Relaxed structures: K2RuBr6

In K2RuBr6, every K atom was replaced by Na, Rb, Ag or Cs. Each began in the structure of K2RuBr6, and the atoms and the lattice relaxed within its symmetry.

K2RuBr6 (Fm-3m), spin-polarized, relaxed in OFR2 (VASP):
{"group": "Fm-3m", "cell": {"a": 10.136}, "sites": [["Br", "24e", 0, 0, 0.2438], ["K", "8c", 0.25, 0.25, 0.25], ["Ru", "4a", 0, 0, 0]]}

Na2RuBr6 (Fm-3m), spin-polarized, unstable to distortion according to a learned potential, relaxed in PBEsol (our DFT code):
{"group": "Fm-3m", "cell": {"a": 9.991}, "sites": [["Br", "24e", 0, 0, 0.246], ["Na", "8c", 0.25, 0.25, 0.25], ["Ru", "4a", 0, 0, 0]]}

Na2RuBr6 (Fm-3m), spin-polarized, unstable to distortion according to a learned potential, relaxed in OFR2 (VASP):
{"group": "Fm-3m", "cell": {"a": 9.984}, "sites": [["Br", "24e", 0, 0, 0.2464], ["Na", "8c", 0.25, 0.25, 0.25], ["Ru", "4a", 0, 0, 0]]}

Rb2RuBr6 (Fm-3m), spin-polarized, relaxed in PBEsol (our DFT code):
{"group": "Fm-3m", "cell": {"a": 10.296}, "sites": [["Br", "24e", 0, 0, 0.2402], ["Rb", "8c", 0.25, 0.25, 0.25], ["Ru", "4a", 0, 0, 0]]}

Rb2RuBr6 (Fm-3m), spin-polarized, relaxed in OFR2 (VASP):
{"group": "Fm-3m", "cell": {"a": 10.276}, "sites": [["Br", "24e", 0, 0, 0.241], ["Rb", "8c", 0.25, 0.25, 0.25], ["Ru", "4a", 0, 0, 0]]}

Ag2RuBr6 (Fm-3m), spin-polarized, not the ground state, unstable to distortion according to a learned potential, relaxed in PBEsol (our DFT code):
{"group": "Fm-3m", "cell": {"a": 9.719}, "sites": [["Ag", "8c", 0.25, 0.25, 0.25], ["Br", "24e", 0, 0, 0.2499], ["Ru", "4a", 0, 0, 0]]}

Ag2RuBr6 (Fm-3m), spin-polarized, not the ground state, unstable to distortion according to a learned potential, relaxed in OFR2 (VASP):
{"group": "Fm-3m", "cell": {"a": 9.768}, "sites": [["Ag", "8c", 0.25, 0.25, 0.25], ["Br", "24e", 0, 0, 0.2494], ["Ru", "4a", 0, 0, 0]]}

Cs2RuBr6 (Fm-3m), spin-polarized, relaxed in PBEsol (our DFT code):
{"group": "Fm-3m", "cell": {"a": 10.529}, "sites": [["Br", "24e", 0, 0, 0.2353], ["Cs", "8c", 0.25, 0.25, 0.25], ["Ru", "4a", 0, 0, 0]]}

Cs2RuBr6 (Fm-3m), spin-polarized, relaxed in OFR2 (VASP):
{"group": "Fm-3m", "cell": {"a": 10.52}, "sites": [["Br", "24e", 0, 0, 0.2361], ["Cs", "8c", 0.25, 0.25, 0.25], ["Ru", "4a", 0, 0, 0]]}

Ag2RuBr6 (Fm-3m), held on the lattice of K2RuBr6, spin-polarized, relaxed in r2SCAN (our DFT code):
{"group": "Fm-3m", "cell": {"a": 10.325}, "sites": [["Ag", "8c", 0.25, 0.25, 0.25], ["Br", "24e", 0, 0, 0.2403], ["Ru", "4a", 0, 0, 0]]}

Ag2RuBr6 (Fm-3m), held on the lattice of K2RuBr6, spin-polarized, relaxed in PBEsol (our DFT code):
{"group": "Fm-3m", "cell": {"a": 10.164}, "sites": [["Ag", "8c", 0.25, 0.25, 0.25], ["Br", "24e", 0, 0, 0.2417], ["Ru", "4a", 0, 0, 0]]}

Ag2RuBr6 (Fm-3m), held on the lattice of K2RuBr6, spin-polarized, relaxed in OFR2 (VASP):
{"group": "Fm-3m", "cell": {"a": 10.136}, "sites": [["Ag", "8c", 0.25, 0.25, 0.25], ["Br", "24e", 0, 0, 0.2429], ["Ru", "4a", 0, 0, 0]]}
